Relaxed structures: Ta3WRu2

Films of Ta3WRu2 with (001) faces were cut to different thicknesses. Each has the bulk's composition, and bare surfaces. Indices refer to the conventional cell of the ordered crystal (Imma). On the cubic axes of the simpler crystal in which Ru and W aren't told apart, (001) is of the type {110}. The in-plane lattice was held at the bulk's, and all atoms relaxed.

Ta3WRu2 (Imma), relaxed in PBEsol:
{"group": "Imma", "cell": {"a": 4.456, "b": 6.351, "c": 13.391}, "sites": [["Ru", "4e", 0, 0.25, 0.1664], ["Ru", "4e", 0, 0.25, 0.4967], ["Ta", "4a", 0, 0, 0], ["Ta", "8h", 0, 0.0021, 0.6673], ["W", "4e", 0, 0.25, 0.8354]]}

Ta3WRu2 (Imma), relaxed in r2SCAN+D3(BJ)-ATM:
{"group": "Imma", "cell": {"a": 4.472, "b": 6.368, "c": 13.438}, "sites": [["Ru", "4e", 0, 0.25, 0.5033], ["Ru", "4e", 0, 0.25, 0.8336], ["Ta", "4a", 0, 0, 0], ["Ta", "8h", 0, 0.0024, 0.3325], ["W", "4e", 0, 0.25, 0.1645]]}

The (001) surface of Ta3WRu2 (Imma), 6.7 Å film, relaxed in r2SCAN:
12
Lattice="6.3817 0 0 0 4.48 0 0 0 17.4812" pbc="T T F"
Ta 0.019 0 6.512
Ta 3.172 0 6.512
W 1.595 2.24 6.577
Ru 4.786 2.24 6.662
Ru 1.595 0 8.737
Ru 4.786 0 8.744
Ta 0 2.24 8.741
Ta 3.191 2.24 8.741
Ru 1.595 2.24 10.819
W 4.786 2.24 10.904
Ta 3.21 0 10.969
Ta 6.362 0 10.969

The (001) surface of Ta3WRu2 (Imma), 6.7 Å film, relaxed in PBEsol:
12
Lattice="6.3514 0 0 0 4.4562 0 0 0 17.4812" pbc="T T F"
Ta 0.021 0 6.528
Ta 3.155 0 6.528
W 1.588 2.228 6.589
Ru 4.764 2.228 6.665
Ru 1.588 0 8.738
Ru 4.764 0 8.743
Ta 0 2.228 8.741
Ta 3.176 2.228 8.741
Ru 1.588 2.228 10.816
W 4.764 2.228 10.892
Ta 3.197 0 10.953
Ta 6.331 0 10.953

The (001) surface of Ta3WRu2 (Imma), 13.4 Å film, relaxed in r2SCAN:
24
Lattice="6.3817 0 0 0 4.48 0 0 0 24.1769" pbc="T T F"
Ta 0.031 0 6.469
Ta 3.16 0 6.469
W 1.595 2.24 6.579
Ru 4.786 2.24 6.677
Ru 1.595 0 8.746
Ru 4.786 0 8.703
Ta 0.008 2.24 8.674
Ta 3.182 2.24 8.674
W 4.786 2.24 10.942
Ta 3.201 0 10.971
Ta 6.372 0 10.971
Ru 1.595 2.24 10.972
Ru 1.595 0 13.205
W 4.786 0 13.235
Ta 3.201 2.24 13.206
Ta 6.372 2.24 13.206
Ru 1.595 2.24 15.431
Ta 0.008 0 15.503
Ta 3.182 0 15.503
Ru 4.786 2.24 15.474
Ru 4.786 0 17.5
W 1.595 0 17.598
Ta 0.031 2.24 17.708
Ta 3.16 2.24 17.708

The (001) surface of Ta3WRu2 (Imma), 13.4 Å film, relaxed in PBEsol:
24
Lattice="6.3514 0 0 0 4.4562 0 0 0 24.1769" pbc="T T F"
Ta 0.028 0 6.507
Ta 3.148 0 6.507
W 1.588 2.228 6.606
Ru 4.764 2.228 6.698
Ru 4.764 0 8.718
Ta 0.009 2.228 8.698
Ta 3.166 2.228 8.698
Ru 1.588 0 8.762
W 4.764 2.228 10.947
Ta 3.183 0 10.977
Ta 6.345 0 10.977
Ru 1.588 2.228 10.978
Ru 1.588 0 13.199
W 4.764 0 13.23
Ta 3.183 2.228 13.2
Ta 6.345 2.228 13.2
Ru 1.588 2.228 15.415
Ta 0.009 0 15.479
Ta 3.166 0 15.479
Ru 4.764 2.228 15.459
Ru 4.764 0 17.478
W 1.588 0 17.571
Ta 0.028 2.228 17.67
Ta 3.148 2.228 17.67

The (001) surface of Ta3WRu2 (Imma), 20.1 Å film, relaxed in r2SCAN:
36
Lattice="6.3817 0 0 0 4.48 0 0 0 30.8725" pbc="T T F"
Ta 0.028 0 6.442
Ta 3.162 0 6.442
W 1.595 2.24 6.56
Ru 4.786 2.24 6.663
Ta 0.01 2.24 8.648
Ta 3.181 2.24 8.648
Ru 1.595 0 8.73
Ru 4.786 0 8.695
Ta 3.203 0 10.947
Ta 6.37 0 10.947
W 4.786 2.24 10.928
Ru 1.595 2.24 10.966
Ru 1.595 0 13.205
W 4.786 0 13.223
Ta 3.202 2.24 13.179
Ta 6.371 2.24 13.179
Ta 0 0 15.436
Ta 3.191 0 15.436
Ru 1.595 2.24 15.393
Ru 4.786 2.24 15.48
W 1.595 0 17.649
Ru 4.786 0 17.668
Ta 0.011 2.24 17.694
Ta 3.18 2.24 17.694
Ta 0.012 0 19.925
Ta 3.179 0 19.925
W 1.595 2.24 19.945
Ru 4.786 2.24 19.907
Ru 4.786 0 22.142
Ru 1.595 0 22.177
Ta 3.201 2.24 22.224
Ta 6.372 2.24 22.224
Ru 1.595 2.24 24.209
W 4.786 2.24 24.313
Ta 3.219 0 24.43
Ta 6.353 0 24.43

The (001) surface of Ta3WRu2 (Imma), 20.1 Å film, relaxed in PBEsol:
36
Lattice="6.3514 0 0 0 4.4562 0 0 0 30.8725" pbc="T T F"
Ta 0.026 0 6.499
Ta 3.149 0 6.499
W 1.588 2.228 6.601
Ru 4.764 2.228 6.703
Ru 4.764 0 8.728
Ta 0.011 2.228 8.69
Ta 3.165 2.228 8.69
Ru 1.588 0 8.763
W 4.764 2.228 10.948
Ta 3.185 0 10.972
Ta 6.342 0 10.972
Ru 1.588 2.228 10.987
Ru 1.588 0 13.219
W 4.764 0 13.232
Ta 3.184 2.228 13.193
Ta 6.343 2.228 13.193
Ta 0 0 15.436
Ta 3.176 0 15.436
Ru 1.588 2.228 15.395
Ru 4.764 2.228 15.477
W 1.588 0 17.641
Ru 4.764 0 17.654
Ta 0.008 2.228 17.68
Ta 3.167 2.228 17.68
Ta 0.009 0 19.901
Ta 3.167 0 19.901
W 1.588 2.228 19.924
Ru 4.764 2.228 19.885
Ru 1.588 0 22.145
Ru 4.764 0 22.11
Ta 3.187 2.228 22.182
Ta 6.34 2.228 22.182
Ru 1.588 2.228 24.17
W 4.764 2.228 24.271
Ta 3.202 0 24.373
Ta 6.325 0 24.373

The (001) surface of Ta3WRu2 (Imma), 20.1 Å film, relaxed in r2SCAN+D3(BJ)-ATM:
36
Lattice="6.3676 0 0 0 4.4718 0 0 0 30.8725" pbc="T T F"
Ta 0.027 0 6.454
Ta 3.157 0 6.454
W 1.592 2.236 6.575
Ru 4.776 2.236 6.677
Ru 1.592 0 8.743
Ru 4.776 0 8.708
Ta 0.01 2.236 8.663
Ta 3.174 2.236 8.663
W 4.776 2.236 10.936
Ta 3.195 0 10.956
Ta 6.356 0 10.956
Ru 1.592 2.236 10.974
Ru 1.592 0 13.209
W 4.776 0 13.227
Ta 3.195 2.236 13.183
Ta 6.357 2.236 13.183
Ta 0 0 15.436
Ta 3.184 0 15.436
Ru 1.592 2.236 15.393
Ru 4.776 2.236 15.479
W 1.592 0 17.645
Ru 4.776 0 17.664
Ta 0.011 2.236 17.689
Ta 3.173 2.236 17.689
Ta 0.011 0 19.917
Ta 3.172 0 19.917
W 1.592 2.236 19.937
Ru 4.776 2.236 19.899
Ru 4.776 0 22.129
Ru 1.592 0 22.165
Ta 3.194 2.236 22.209
Ta 6.358 2.236 22.209
Ru 1.592 2.236 24.196
W 4.776 2.236 24.298
Ta 3.211 0 24.418
Ta 6.341 0 24.418
